Relaxed point defects in CaPtSi (P213)

Each is one defect in a periodic cell, named by the atoms that it adds and removes. Nearby atoms may have rearranged, and its site needn't be the most stable one. Unless it was free, the lattice is the bulk crystal's, which may come from another functional.

One Ca vacancy (Ca15Pt16Si16), relaxed in r2SCAN:
47
Lattice="6.3443 -6.3443 -6.3443 6.3443 6.3443 -6.3443 6.3443 6.3443 6.3443" pbc="T T T"
Pt 12.184 0.449 -9.102
Si 13.776 2.047 -8.613
Ca 10.38 2.29 -7.329
Pt 13.249 3.608 -7.001
Pt 10.037 -0.554 -5.962
Pt 16.366 5.742 -5.994
Pt 10.111 5.76 -5.992
Ca 7.166 0.762 -5.69
Si 8.475 4.213 -5.502
Si 8.476 -2.167 -5.437
Si 14.819 4.132 -5.399
Si 10.557 1.046 -4.389
Si 10.603 7.349 -4.391
Si 16.98 7.284 -4.392
Ca 5.614 -2.487 -4.154
Ca 5.564 4.002 -4.169
Ca 11.882 3.956 -4.154
Pt 8.998 2.665 -3.862
Pt 12.168 0.447 -2.843
Pt 5.877 0.45 -2.815
Pt 12.214 6.823 -2.829
Ca 8.713 5.532 -2.582
Ca 8.747 -0.87 -2.538
Ca 15.06 5.458 -2.487
Si 7.43 2.076 -2.267
Si 13.814 8.397 -2.309
Si 13.708 2.051 -2.231
Si 5.342 -1.138 -1.227
Si 5.29 5.215 -1.181
Si 11.64 5.26 -1.232
Ca 10.426 2.272 -0.96
Ca 10.328 8.666 -0.967
Ca 3.941 2.287 -0.91
Pt 13.22 3.685 -0.682
Pt 13.216 9.943 -0.698
Pt 6.877 3.625 -0.645
Pt 10.051 5.798 0.356
Ca 7.187 0.751 0.645
Ca 7.177 7.088 0.665
Si 8.502 4.175 0.908
Si 10.599 7.351 1.981
Ca 5.556 3.903 2.224
Pt 2.684 2.601 2.502
Pt 9.089 2.581 2.476
Pt 9.004 8.92 2.567
Ca 8.698 5.482 3.904
Si 5.371 5.291 5.194
